Relaxed point defects in MgAl2B28 (P1)

Each is one defect in a periodic cell, named by the atoms that it adds and removes. Nearby atoms may have rearranged, and its site needn't be the most stable one. Unless it was free, the lattice is the bulk crystal's, which may come from another functional.

One interstitial Al atom (Al33B448Mg16, charge +3), relaxed in r2SCAN:
497
Lattice="11.9493 -3.2466 10.1645 9.0971 13.3336 -0.0018 -7.5868 10.0881 10.1657" pbc="T T T"
B 5.524 9.279 0.565
Al 3.312 3.532 1.271
Al 7.851 10.189 1.262
B -0.018 1.958 1.911
B 4.531 8.626 1.913
B 4.192 1.849 2.191
B 8.737 8.515 2.19
B 1.252 3.122 2.28
B 5.943 4.648 2.285
B 3.146 5.838 2.276
B 5.8 9.789 2.284
B 10.491 11.317 2.285
B 7.696 12.51 2.277
B 0.538 4.768 2.541
B 5.086 11.431 2.545
Mg 2.32 0.445 2.783
Mg 6.856 7.107 2.839
B 4.176 7.176 2.847
B 8.722 13.847 2.85
B -0.312 3.329 3.105
B 4.709 5.496 3.136
B 2.366 7.24 3.095
B 4.234 9.994 3.119
B 9.258 12.167 3.136
B 6.909 13.911 3.098
B 2.737 2.851 3.198
B 7.287 9.524 3.195
B 3.19 4.569 3.52
B 1.751 5.616 3.47
B 7.743 11.233 3.517
B 6.301 12.282 3.464
Al 4.71 2.901 3.934
Al 9.247 9.535 3.949
Al 6.646 16.274 3.91
Al 2.088 9.543 3.953
B 6.088 1.065 4.406
B 4.933 6.672 4.442
B 3.484 7.728 4.407
B 10.635 7.729 4.41
B 9.482 13.34 4.442
B 8.027 14.398 4.409
B -0.575 2.782 4.729
B 6.58 2.764 4.745
B 3.969 9.435 4.748
B 11.129 9.439 4.747
B 4.585 0.113 4.79
B 2.456 2.312 4.832
B 4.336 5.042 4.839
B -2.838 5.053 4.833
B 1.98 6.782 4.791
B 9.135 6.781 4.792
B -0.151 8.982 4.834
B 7.008 8.982 4.83
B 1.725 11.708 4.841
B 8.89 11.708 4.838
B 6.524 13.444 4.794
B 4.401 15.644 4.829
B 2.511 5.112 5.075
B 9.667 5.11 5.075
B 7.059 11.775 5.066
B 14.216 11.779 5.07
B -1.016 7.513 5.375
B 6.146 7.513 5.373
B 3.53 14.181 5.374
B 10.69 14.177 5.37
B 6.192 -0.219 5.61
B 0.878 2.52 5.641
B 8.051 2.505 5.639
B -3.587 6.447 5.619
B 3.582 6.445 5.615
B 10.732 6.444 5.619
B 0.728 7.64 5.65
B 7.889 7.641 5.648
B -1.721 9.171 5.642
B 5.436 9.168 5.64
B 12.595 9.177 5.645
B 0.967 13.106 5.625
B 8.125 13.105 5.61
B 2.831 15.837 5.643
B 3.336 0.966 5.653
B 5.276 14.3 5.65
B 7.038 17.135 5.741
B 5.102 3.771 5.753
B 2.496 10.445 5.754
B 9.653 10.444 5.755
B 3.686 2.711 6.074
B 2.17 3.679 6.059
B 9.321 3.674 6.068
B 1.076 9.384 6.076
B 8.236 9.384 6.075
B -0.449 10.34 6.07
B 6.708 10.333 6.072
B 13.869 10.344 6.071
B 5.625 16.047 6.07
B 4.103 17.005 6.065
Al 7.872 15.464 6.546
Al 6.072 2.184 6.676
Al 3.43 8.834 6.665
Al 10.587 8.817 6.654
B 9.943 14.603 6.927
B 9.511 0.326 6.979
B 8.008 1.233 6.957
B -0.259 6.998 6.978
B 6.9 6.994 6.977
B 14.056 6.998 6.98
B -1.767 7.901 6.958
B 5.391 7.9 6.955
B 12.548 7.904 6.962
Al 6.264 12.658 6.986
B 4.276 13.667 6.974
B 11.442 13.653 6.974
B 2.776 14.57 6.96
Al 1.903 6.19 7.059
Al 9.054 6.151 7.081
Al -0.721 12.817 7.095
Al 13.645 12.807 7.058
Al 3.821 19.512 7.08
B 6.562 0.215 7.296
B -3.216 6.879 7.299
B 3.949 6.884 7.3
B 11.103 6.878 7.302
B 1.335 13.549 7.301
B 8.471 13.516 7.27
B 3.632 1.505 7.367
B 10.788 1.516 7.371
B 1.16 3.019 7.354
B 8.312 2.985 7.366
B 5.511 4.24 7.387
B 12.672 4.24 7.392
B 1.017 8.189 7.374
B 8.178 8.181 7.37
B 15.334 8.186 7.371
B -1.458 9.654 7.369
B 5.701 9.652 7.369
B 12.859 9.659 7.369
B 2.9 10.903 7.391
B 10.065 10.895 7.387
B 17.217 10.908 7.393
B 5.557 14.848 7.37
B 3.094 16.322 7.369
B 7.462 17.573 7.374
B 2.922 3.16 7.636
B 10.078 3.153 7.638
B 0.307 9.822 7.639
B 7.467 9.813 7.641
B 14.625 9.821 7.639
B 4.856 16.485 7.637
B 9.217 -1.148 7.94
B -0.552 5.532 7.936
B 6.607 5.517 7.936
B 13.769 5.518 7.938
B 4 12.178 7.939
B 11.151 12.186 7.934
B 7.366 -1.022 8.19
B 9.212 1.67 8.193
B 7.078 3.825 8.216
B -2.404 5.642 8.184
B 4.758 5.646 8.183
B 11.917 5.644 8.187
B -0.559 8.337 8.194
B 6.6 8.334 8.193
B 13.757 8.34 8.194
B -2.691 10.495 8.219
B 4.473 10.493 8.219
B 11.628 10.498 8.218
B 2.149 12.314 8.186
B 9.307 12.277 8.198
B 3.988 15.006 8.201
B 11.155 15.019 8.167
B 1.861 17.163 8.217
B 9.033 17.19 8.2
B 5.12 1.179 8.28
B 12.285 1.184 8.287
B -4.643 7.853 8.288
B 2.518 7.855 8.291
B 9.675 7.851 8.286
B 16.832 7.855 8.288
B -0.093 14.515 8.288
B 7.02 14.493 8.269
B 4.16 4.003 8.565
B 11.315 4.002 8.571
B 1.547 10.671 8.573
B 8.695 10.654 8.579
B 15.86 10.671 8.572
B 7.51 16.273 8.624
B 6.088 17.334 8.567
B 5.564 2.905 8.654
B 12.725 2.906 8.658
B -4.204 9.573 8.658
B 2.957 9.573 8.655
B 10.114 9.568 8.652
B 17.27 9.574 8.66
B 0.345 16.24 8.656
Al 8.945 14.429 9.099
B 0.685 19.456 9.449
B 9.937 -1.649 9.544
B 8.513 -0.544 9.456
B 0.176 5.028 9.54
B 7.327 5.015 9.542
B 14.489 5.018 9.543
B -1.259 6.121 9.458
B 5.903 6.119 9.454
B 13.065 6.12 9.453
B -2.441 11.686 9.542
B 4.722 11.682 9.547
B 11.882 11.677 9.546
B 10.455 12.744 9.483
B -3.864 12.79 9.453
B 3.303 12.79 9.454
B 2.106 18.354 9.541
B 8.94 1.148 9.802
B -0.83 7.812 9.805
B 6.329 7.805 9.8
B 13.489 7.81 9.802
B -3.437 14.481 9.804
B 3.728 14.484 9.813
B 10.913 14.478 9.806
B 1.111 21.148 9.803
B 12.017 0.671 9.908
B 6.72 3.37 9.916
B 13.881 3.372 9.918
B 4.386 5.186 9.877
B 11.547 5.186 9.879
B 2.246 7.342 9.911
B 9.405 7.335 9.91
B 16.565 7.338 9.911
B -3.049 10.042 9.917
B 4.114 10.038 9.918
B 11.271 10.038 9.921
B 18.427 10.04 9.92
B 8.923 11.821 9.899
B -5.382 11.854 9.879
B 1.784 11.857 9.88
B 16.093 11.854 9.88
B -0.364 14.006 9.91
B 6.784 13.989 9.937
B 13.958 13.998 9.902
B 1.498 16.707 9.916
B 8.658 16.733 9.902
B -0.833 18.522 9.878
B 6.322 18.513 9.879
B 4.185 20.671 9.908
Mg 9.323 3.426 10.129
Mg -0.466 10.103 10.124
Mg 13.914 10.051 10.149
Mg 4.04 16.796 10.141
B 4.9 3.49 10.182
B 12.059 3.491 10.186
Mg 2.281 3.567 10.179
Mg 6.7 10.054 10.156
B 9.448 10.14 10.189
B -4.87 10.158 10.186
B 2.293 10.158 10.186
B 16.605 10.16 10.187
B -0.322 16.825 10.185
B 6.836 16.819 10.181
B 11.165 -0.781 10.47
B 1.391 5.899 10.478
B 8.553 5.884 10.473
B 15.714 5.888 10.475
B 5.94 12.54 10.485
B 13.104 12.544 10.473
B -1.214 12.556 10.473
B 3.33 19.225 10.476
B 12.924 -0.637 10.728
B 10.422 0.885 10.728
B 5.953 4.799 10.703
B 13.115 4.799 10.703
B 3.152 6.033 10.73
B 10.314 6.03 10.728
B 7.812 7.548 10.732
B 0.651 7.556 10.733
B 14.971 7.55 10.733
B -3.814 11.469 10.701
B 3.349 11.467 10.704
B 10.493 11.462 10.722
B 17.662 11.468 10.703
B 0.546 12.701 10.728
B 7.695 12.666 10.749
B 14.858 12.694 10.728
B -1.957 14.22 10.731
B 5.195 14.226 10.74
B 12.379 14.201 10.736
B 0.734 18.134 10.7
B 7.885 18.138 10.707
B 5.09 19.36 10.727
B 2.59 20.888 10.731
B 7.502 2.121 10.795
B 14.665 2.122 10.797
B -2.267 8.793 10.796
B 4.89 8.784 10.797
B 12.057 8.791 10.798
B 19.217 8.792 10.802
B 2.284 15.458 10.801
B 9.448 15.479 10.828
B 13.238 1.116 11.12
B 11.718 2.03 11.105
B 3.468 7.78 11.123
B 10.627 7.78 11.121
B 17.786 7.785 11.122
B 1.949 8.698 11.108
B 9.107 8.69 11.108
B 16.265 8.695 11.108
B 15.174 14.448 11.118
B 0.854 14.451 11.121
B -0.662 15.365 11.106
B 6.499 15.367 11.111
B 13.652 15.366 11.103
B 5.408 21.112 11.117
B 3.889 22.028 11.104
B 8.007 14.416 11.166
Al 8.113 0.292 11.437
Al 12.65 6.947 11.435
Al 5.504 6.96 11.447
Al 2.853 13.608 11.433
Al -1.653 6.98 11.458
Al 10.2 13.689 11.591
B 10.416 -0.341 12.019
B 0.642 6.329 12.031
B 7.805 6.325 12.029
B 14.963 6.327 12.03
B -1.962 12.996 12.025
B 5.193 12.996 12.034
B 12.357 12.98 12.039
B 2.581 19.665 12.029
B 2.157 5.383 12.08
B 9.321 5.377 12.076
B -0.447 12.046 12.076
B 6.703 12.038 12.09
B 13.87 12.04 12.078
B 4.098 18.715 12.079
B 10.732 1.402 12.448
B 7.932 2.595 12.437
B 6.37 5.269 12.357
B 13.531 5.268 12.358
B 3.431 6.542 12.45
B 10.592 6.539 12.448
B -1.831 9.262 12.441
B 5.325 9.258 12.442
B 12.489 9.256 12.442
B 3.763 11.942 12.358
B 10.918 11.912 12.369
B 18.075 11.935 12.36
B 0.819 13.209 12.449
B 15.135 13.209 12.446
B 2.719 15.928 12.443
B 8.302 18.601 12.358
B 5.37 19.875 12.445
B 0.963 8.069 12.452
B 8.124 8.066 12.453
B 15.283 8.067 12.453
B 7.993 13.189 12.455
B 5.517 14.74 12.452
B 12.668 14.734 12.452
B 9.866 15.93 12.468
B 2.717 8.185 12.71
B 9.88 8.179 12.708
B 0.11 14.854 12.708
B 7.266 14.854 12.722
B 14.421 14.854 12.705
B 4.659 21.519 12.707
B 8.962 3.931 13.011
Mg 11.655 3.868 13.01
Mg 1.885 10.528 13.032
Mg 16.191 10.525 12.979
B -0.804 10.6 13.012
B 6.352 10.594 13.015
B 13.517 10.593 13.016
B 3.743 17.268 13.015
B 10.902 17.265 13.01
Mg 4.535 3.874 13.087
Mg 9.052 10.469 13.099
Mg 6.401 17.231 13.076
B 9.493 2.252 13.298
B 7.156 3.996 13.26
B 1.863 6.75 13.286
B 9.025 6.745 13.284
B -0.268 8.921 13.3
B 6.888 8.916 13.302
B 14.05 8.916 13.302
B -2.614 10.663 13.261
B 4.545 10.66 13.259
B 11.714 10.651 13.267
B -0.742 13.418 13.282
B 6.417 13.413 13.287
B 13.569 13.415 13.286
B 4.283 15.59 13.301
B 11.436 15.583 13.299
B 1.933 17.329 13.262
B 9.085 17.33 13.264
B 3.803 20.086 13.282
B 4.915 6.276 13.361
B 12.076 6.274 13.36
B 2.305 12.944 13.362
B 9.459 12.926 13.374
B 16.619 12.939 13.357
B 6.852 19.611 13.362
B 6.538 2.372 13.635
B -3.228 9.038 13.634
B 3.931 9.037 13.636
B 11.095 9.03 13.64
B 1.323 15.703 13.636
B 8.475 15.701 13.644
B 7.97 1.326 13.683
B -1.785 7.993 13.685
B 5.37 7.989 13.687
B 12.533 7.985 13.687
B 9.919 14.649 13.702
B 2.767 14.656 13.685
Al 6.878 6.303 14.12
Al 4.251 12.942 14.14
Al 8.815 19.648 14.119
Al 11.412 12.898 14.168
B 9.718 3.429 14.606
B 8.27 4.484 14.573
B -0.047 10.097 14.607
B 7.106 10.091 14.612
B 14.273 10.088 14.611
B 5.661 11.149 14.573
B 12.827 11.142 14.578
B 4.498 16.763 14.613
B 11.655 16.761 14.606
B 10.205 17.816 14.57
B 1.595 6.184 14.913
B 8.758 6.186 14.913
B 6.147 12.856 14.912
B 13.313 12.855 14.914
B 6.766 3.536 14.958
B 4.637 5.74 15
B -0.64 8.466 15.003
B 6.512 8.463 15.005
B 4.159 10.203 14.957
B 11.32 10.197 14.962
B 2.031 12.403 15
B 9.186 12.401 15.011
B 3.908 15.132 15.003
B 11.063 15.127 15.002
B 8.704 16.868 14.959
B 6.579 19.074 15.003
B 4.686 8.532 15.243
B 11.85 8.528 15.246
B 9.234 15.196 15.247
B 16.39 15.198 15.241
B 1.168 10.934 15.541
B 8.323 10.931 15.545
B 5.712 17.605 15.546
B 12.869 17.602 15.539
B 5.516 4.395 15.814
B 3.067 5.925 15.805
B 5.755 9.865 15.785
B 2.911 11.059 15.815
B 10.068 11.055 15.818
B 7.617 12.59 15.808
B 10.299 16.529 15.783
B 7.457 17.728 15.816
B 7.284 7.199 15.92
B 4.678 13.87 15.92
B 11.835 13.87 15.919
B 9.222 20.535 15.922
B 5.865 6.138 16.239
B 4.339 7.095 16.232
B 3.259 12.803 16.242
B 10.413 12.802 16.247
B 8.889 13.759 16.236
B 7.808 19.471 16.241
Al 8.235 5.6 16.842
Al 5.622 12.266 16.843
Al 12.77 12.261 16.839
Al 10.176 18.939 16.846
B 9.079 10.413 17.146
B 7.57 11.318 17.125
B 13.625 17.083 17.141
B 12.118 17.986 17.121
Al 4.076 9.581 17.25
Al 8.615 16.248 17.272
B 5.805 4.942 17.537
B 3.33 6.407 17.532
B 6.123 10.303 17.464
B 10.357 11.602 17.539
B 7.881 13.073 17.534
B 10.668 16.967 17.46
B 7.69 7.661 17.556
B 12.241 14.326 17.556
B 5.096 6.574 17.8
B 9.645 13.239 17.806
B 8.789 8.938 18.103
B 13.339 15.606 18.099
B 11.485 15.732 18.348
B 6.937 9.066 18.35
B 8.78 11.756 18.36
B 6.652 13.915 18.385
B 13.326 18.424 18.356
B 11.197 20.582 18.385
B 6.334 7.423 18.735
B 10.883 14.089 18.735
Mg 4.334 6.851 20.267
Mg 8.882 13.515 20.299

One Mg vacancy (Al32B448Mg15, charge -2), relaxed in r2SCAN:
495
Lattice="11.9493 -3.2466 10.1645 9.0971 13.3336 -0.0018 -7.5868 10.0881 10.1657" pbc="T T T"
Mg 9.254 13.276 0.28
B 0.974 2.606 0.576
B 5.523 9.279 0.566
Al 3.299 3.496 1.288
Al 7.895 10.226 1.292
B -0.028 1.959 1.92
B 4.531 8.631 1.914
B 4.187 1.846 2.19
B 8.737 8.514 2.197
B 1.255 3.113 2.294
B 5.949 4.66 2.286
B 3.152 5.845 2.275
B 5.804 9.791 2.282
B 10.499 11.323 2.29
B 7.69 12.51 2.287
B 0.542 4.763 2.544
B 5.087 11.432 2.542
B 4.175 7.185 2.848
Mg 6.862 7.105 2.856
B 8.729 13.849 2.853
B -0.314 3.327 3.119
B 4.715 5.51 3.133
B 2.369 7.244 3.096
B 4.234 9.999 3.117
B 9.265 12.173 3.137
B 6.914 13.906 3.1
B 2.733 2.857 3.194
B 7.287 9.52 3.197
B 3.206 4.566 3.512
B 1.762 5.616 3.468
B 7.739 11.245 3.523
B 6.292 12.283 3.478
Al 9.269 9.615 3.919
Al 6.645 16.201 3.95
Al 4.655 2.809 3.954
Al 2.088 9.54 3.955
B 6.091 1.055 4.402
B 4.933 6.678 4.443
B 3.483 7.734 4.409
B 10.638 7.732 4.409
B 9.496 13.35 4.439
B 8.028 14.393 4.407
B 6.567 2.77 4.742
B 3.97 9.439 4.749
B 11.129 9.43 4.745
B 4.581 0.11 4.777
B 2.455 2.303 4.814
B -0.582 2.772 4.751
B -2.825 5.042 4.84
B 4.34 5.045 4.831
B 1.983 6.783 4.79
B 9.139 6.782 4.793
B -0.149 8.98 4.833
B 7.013 8.984 4.834
B 1.723 11.71 4.84
B 8.883 11.722 4.837
B 6.517 13.446 4.793
B 4.396 15.651 4.835
B 2.518 5.112 5.07
B 9.668 5.111 5.077
B 7.049 11.778 5.078
B 14.216 11.777 5.063
B -1.013 7.512 5.375
B 6.146 7.517 5.376
B 3.53 14.182 5.379
B 10.679 14.177 5.367
B 6.188 -0.223 5.61
B 3.326 0.972 5.64
B 0.893 2.503 5.641
B 8.041 2.505 5.639
B -3.582 6.444 5.62
B 3.583 6.447 5.615
B 10.736 6.445 5.618
B 0.732 7.637 5.649
B -1.719 9.168 5.641
B 5.441 9.173 5.643
B 12.598 9.172 5.64
B 0.962 13.11 5.622
B 8.126 13.114 5.611
B 2.826 15.838 5.643
B 5.104 3.776 5.741
B 7.889 7.641 5.65
B 5.272 14.307 5.653
B 2.495 10.445 5.754
B 9.649 10.447 5.757
B 7.041 17.108 5.753
B 3.68 2.717 6.075
B 2.164 3.674 6.066
B 9.319 3.672 6.065
B 1.077 9.38 6.074
B 8.239 9.383 6.072
B -0.447 10.336 6.067
B 6.713 10.339 6.069
B 13.872 10.34 6.063
B 5.623 16.051 6.075
B 4.098 17.007 6.068
Al 6.029 2.163 6.657
Al 3.44 8.839 6.67
Al 10.597 8.844 6.668
Al 8.004 15.508 6.668
B 9.507 0.328 6.977
B 7.997 1.237 6.955
B -0.257 6.991 6.978
B 6.901 6.996 6.977
B 14.058 6.994 6.977
B -1.765 7.898 6.957
B 5.394 7.902 6.958
B 12.551 7.903 6.956
Al 13.587 12.853 7.026
B 4.287 13.662 6.981
B 11.441 13.668 6.972
B 2.78 14.568 6.96
B 9.946 14.576 6.955
Al 1.903 6.148 7.063
Al 9.051 6.167 7.071
Al -0.726 12.828 7.095
Al 6.455 12.841 7.057
Al 3.833 19.507 7.086
B 6.551 0.214 7.297
B -3.213 6.884 7.299
B 3.948 6.881 7.298
B 11.103 6.883 7.299
B 1.33 13.548 7.301
B 8.495 13.55 7.301
B 3.624 1.522 7.37
B 10.786 1.516 7.37
B 1.155 2.993 7.371
B 8.31 2.988 7.365
B 5.515 4.236 7.385
B 12.671 4.239 7.393
B 1.02 8.179 7.37
B 8.177 8.186 7.371
B 15.335 8.185 7.37
B -1.455 9.651 7.367
B 5.703 9.654 7.369
B 12.861 9.656 7.366
B 2.9 10.905 7.393
B 10.061 10.909 7.392
B 17.22 10.908 7.393
B 5.563 14.852 7.374
B 3.089 16.322 7.369
B 7.448 17.571 7.391
B 2.918 3.155 7.639
B 10.075 3.151 7.636
B 0.309 9.815 7.638
B 7.468 9.818 7.637
B 14.627 9.818 7.634
B 4.854 16.486 7.638
B 9.22 -1.147 7.941
B -0.553 5.518 7.938
B 6.611 5.518 7.936
B 13.767 5.518 7.938
B 3.996 12.186 7.937
B 11.156 12.19 7.939
B 7.364 -1.02 8.186
B 9.207 1.671 8.189
B 7.083 3.829 8.217
B -2.401 5.645 8.187
B 4.761 5.643 8.184
B 11.915 5.645 8.187
B -0.556 8.333 8.194
B 6.602 8.336 8.193
B 13.759 8.337 8.191
B -2.685 10.496 8.218
B 4.47 10.497 8.219
B 11.63 10.499 8.219
B 2.145 12.31 8.187
B 9.305 12.313 8.188
B 3.988 15.004 8.195
B 11.148 15.009 8.194
B 1.856 17.165 8.22
B 9.018 17.163 8.219
B 5.123 1.182 8.287
B 12.283 1.185 8.289
B 2.518 7.846 8.284
B -4.642 7.853 8.29
B 9.675 7.852 8.287
B 16.834 7.853 8.286
B -0.096 14.522 8.288
B 7.064 14.519 8.285
B 4.16 4.002 8.57
B 11.313 4.002 8.571
B 1.543 10.667 8.573
B 8.704 10.669 8.572
B 15.862 10.67 8.569
B 6.094 17.335 8.571
B 5.57 2.905 8.651
B 12.724 2.906 8.658
B -4.201 9.58 8.655
B 2.956 9.573 8.656
B 10.116 9.575 8.656
B 17.275 9.577 8.659
B 0.344 16.244 8.658
B 7.504 16.24 8.653
B 9.947 -1.649 9.546
B 8.515 -0.547 9.454
B 0.168 5.018 9.544
B 7.331 5.017 9.543
B 14.489 5.016 9.545
B -1.253 6.123 9.456
B 5.908 6.121 9.451
B 13.064 6.121 9.454
B -2.442 11.686 9.548
B 4.717 11.686 9.543
B 11.876 11.687 9.546
B -3.86 12.783 9.457
B 3.294 12.788 9.453
B 10.452 12.79 9.455
B 2.105 18.353 9.544
B 0.682 19.461 9.46
B 8.94 1.148 9.8
B -0.825 7.813 9.807
B 6.335 7.814 9.805
B 13.492 7.815 9.804
B -3.44 14.476 9.813
B 3.721 14.484 9.807
B 10.882 14.481 9.806
B 1.115 21.155 9.801
B 12.017 0.668 9.916
B 6.724 3.372 9.915
B 13.883 3.367 9.919
B 4.391 5.186 9.878
B 11.546 5.187 9.879
B 2.25 7.338 9.91
B 9.408 7.338 9.912
B 16.568 7.339 9.911
B -3.051 10.04 9.921
B 4.11 10.04 9.917
B 11.27 10.041 9.919
B 18.441 10.043 9.915
B -5.377 11.846 9.89
B 1.776 11.853 9.881
B 8.935 11.853 9.881
B 16.092 11.854 9.877
B -0.363 14.009 9.913
B 6.794 14.007 9.91
B 13.956 14.004 9.91
B 1.499 16.71 9.919
B 8.657 16.707 9.917
B -0.834 18.522 9.882
B 6.326 18.518 9.877
B 4.185 20.668 9.914
Mg 2.146 3.431 10.095
Mg 9.324 3.416 10.134
Mg 6.701 10.1 10.114
Mg 13.868 10.101 10.115
Mg 4.09 16.776 10.133
Mg 16.48 3.409 10.159
B 4.902 3.49 10.183
B 12.059 3.491 10.186
B -4.866 10.149 10.185
Mg -0.485 10.107 10.151
B 2.288 10.157 10.186
B 9.448 10.158 10.186
B 16.61 10.159 10.184
B -0.32 16.829 10.187
B 6.839 16.825 10.184
B 11.162 -0.779 10.477
B 1.397 5.887 10.475
B 8.555 5.888 10.477
B 15.714 5.889 10.475
B -1.217 12.563 10.482
B 5.942 12.556 10.476
B 13.102 12.555 10.477
B 3.338 19.212 10.47
B 10.421 0.89 10.734
B 5.957 4.799 10.701
B 13.114 4.799 10.702
B 3.157 6.03 10.728
B 10.314 6.031 10.731
B 0.656 7.551 10.731
B 7.814 7.553 10.734
B 14.974 7.555 10.732
B -3.814 11.461 10.717
B 3.344 11.467 10.702
B 10.503 11.468 10.703
B 17.663 11.469 10.699
B 0.544 12.703 10.731
B 7.701 12.699 10.73
B 14.861 12.697 10.731
B -1.954 14.226 10.735
B 5.201 14.22 10.733
B 12.361 14.219 10.735
B 0.733 18.14 10.705
B 7.894 18.136 10.702
B 5.091 19.356 10.724
B 2.602 20.879 10.734
B 7.507 2.122 10.799
B 14.668 2.114 10.802
B -2.263 8.786 10.792
B 4.899 8.791 10.798
B 12.057 8.792 10.799
B 19.218 8.797 10.795
B 2.29 15.461 10.799
B 9.445 15.457 10.798
B 13.235 1.113 11.127
B 11.717 2.03 11.107
B 3.47 7.781 11.121
B 10.629 7.782 11.123
B 17.794 7.782 11.122
B 1.952 8.695 11.106
B 9.109 8.696 11.108
B 16.271 8.698 11.105
B 8.016 14.45 11.122
B 15.178 14.447 11.123
B 0.86 14.453 11.122
B -0.656 15.368 11.106
B 6.497 15.364 11.107
B 13.659 15.363 11.106
B 5.401 21.114 11.123
B 3.893 22.035 11.112
Al 8.118 0.288 11.441
Al -1.681 6.959 11.443
Al 5.491 6.951 11.435
Al 12.656 6.955 11.438
Al 2.873 13.618 11.436
Al 10.042 13.622 11.438
B 10.413 -0.332 12.028
B 0.648 6.328 12.028
B 7.805 6.329 12.031
B 14.963 6.332 12.028
B -1.972 13.008 12.038
B 5.192 12.997 12.03
B 12.353 12.996 12.031
B 2.593 19.663 12.025
B 2.164 5.378 12.078
B 9.321 5.379 12.08
B 6.709 12.048 12.079
B 13.869 12.047 12.081
B -0.452 12.055 12.08
B 4.104 18.705 12.072
B 7.937 2.592 12.443
B 6.372 5.269 12.358
B 13.53 5.271 12.356
B 3.434 6.542 12.446
B 10.592 6.541 12.449
B 0.969 8.069 12.45
B -1.836 9.26 12.442
B 5.327 9.262 12.442
B 12.486 9.26 12.443
B 3.758 11.936 12.358
B 10.918 11.936 12.361
B 18.076 11.935 12.355
B 0.82 13.213 12.45
B 7.979 13.21 12.448
B 15.14 13.208 12.449
B 2.718 15.928 12.444
B 9.875 15.927 12.441
B 8.311 18.606 12.357
B 5.366 19.878 12.442
B 10.734 1.407 12.453
B 8.125 8.07 12.453
B 15.284 8.072 12.45
B 5.513 14.737 12.452
B 12.674 14.737 12.453
B 2.722 8.186 12.707
B 9.879 8.185 12.71
B 0.113 14.856 12.71
B 7.266 14.856 12.71
B 14.427 14.853 12.709
B 4.662 21.537 12.713
Mg 11.674 3.836 13.033
Mg 4.495 3.861 13.024
B 8.965 3.931 13.014
Mg 1.858 10.535 13.017
Mg 9.042 10.528 13.023
Mg 16.226 10.523 13.03
B -0.81 10.599 13.011
B 6.353 10.6 13.014
B 13.513 10.599 13.016
Mg 6.418 17.221 13
B 3.744 17.264 13.016
B 10.902 17.265 13.013
B 9.499 2.252 13.302
B 7.158 3.994 13.263
B 1.869 6.749 13.282
B 9.025 6.749 13.285
B -0.264 8.921 13.299
B 6.889 8.921 13.3
B 14.048 8.92 13.302
B -2.636 10.661 13.253
B 4.544 10.662 13.262
B 11.704 10.66 13.264
B -0.75 13.423 13.283
B 6.413 13.418 13.284
B 13.573 13.416 13.285
B 4.28 15.586 13.302
B 11.437 15.586 13.299
B 1.937 17.331 13.264
B 9.094 17.33 13.26
B 3.813 20.09 13.277
B 4.918 6.276 13.358
B 12.077 6.273 13.359
B 2.307 12.943 13.361
B 9.464 12.942 13.36
B 16.625 12.941 13.36
B 6.856 19.607 13.36
B 6.544 2.37 13.638
B -3.24 9.032 13.625
B 3.933 9.037 13.636
B 11.092 9.036 13.638
B 1.326 15.705 13.637
B 8.48 15.705 13.635
B 7.984 1.321 13.688
B -1.783 7.995 13.684
B 5.374 7.991 13.685
B 12.532 7.989 13.687
B 2.764 14.657 13.686
B 9.921 14.657 13.685
Al 6.875 6.294 14.124
Al 4.265 12.967 14.119
Al 11.426 12.97 14.118
Al 8.817 19.66 14.109
B 9.72 3.426 14.609
B 8.273 4.482 14.574
B -0.045 10.093 14.607
B 7.109 10.095 14.609
B 14.268 10.094 14.611
B 5.66 11.149 14.574
B 12.818 11.149 14.576
B 4.502 16.762 14.61
B 11.658 16.762 14.607
B 10.209 17.818 14.572
B 1.599 6.185 14.912
B 8.758 6.186 14.914
B 6.147 12.854 14.913
B 13.304 12.854 14.915
B 6.771 3.536 14.959
B 4.641 5.736 14.998
B -0.637 8.466 15.002
B 6.515 8.465 15.002
B 4.159 10.201 14.959
B 11.316 10.201 14.96
B 2.029 12.403 15
B 9.188 12.403 15
B 3.906 15.132 15.004
B 11.063 15.132 15.002
B 8.709 16.869 14.956
B 6.582 19.069 14.998
B 4.69 8.532 15.243
B 11.847 8.53 15.245
B 9.238 15.199 15.241
B 16.397 15.198 15.243
B 1.166 10.935 15.54
B 8.323 10.934 15.542
B 5.716 17.601 15.541
B 12.874 17.602 15.538
B 5.52 4.393 15.814
B 3.073 5.926 15.806
B 5.754 9.865 15.785
B 2.91 11.058 15.816
B 10.067 11.059 15.816
B 7.618 12.592 15.807
B 10.306 16.533 15.781
B 7.46 17.726 15.815
B 7.287 7.202 15.918
B 4.676 13.865 15.92
B 11.831 13.867 15.921
B 9.227 20.533 15.92
B 5.867 6.138 16.239
B 4.344 7.094 16.233
B 3.257 12.802 16.239
B 10.414 12.803 16.24
B 8.891 13.76 16.233
B 7.809 19.469 16.238
Al 8.237 5.606 16.849
Al 5.619 12.26 16.84
Al 12.782 12.267 16.843
Al 10.186 18.943 16.847
B 9.078 10.417 17.144
B 7.571 11.321 17.125
B 13.63 17.086 17.144
B 12.126 17.991 17.122
Al 8.626 16.258 17.243
Al 4.076 9.571 17.27
B 5.809 4.944 17.536
B 3.335 6.41 17.533
B 6.125 10.3 17.465
B 10.354 11.606 17.537
B 7.881 13.074 17.533
B 10.675 16.972 17.461
B 7.696 7.663 17.556
B 12.239 14.331 17.558
B 5.1 6.58 17.809
B 9.645 13.239 17.805
B 8.793 8.939 18.102
B 13.335 15.611 18.106
B 6.939 9.063 18.358
B 8.777 11.757 18.363
B 6.651 13.916 18.385
B 11.485 15.736 18.355
B 13.332 18.436 18.362
B 11.202 20.584 18.384
B 6.338 7.422 18.735
B 10.882 14.092 18.737
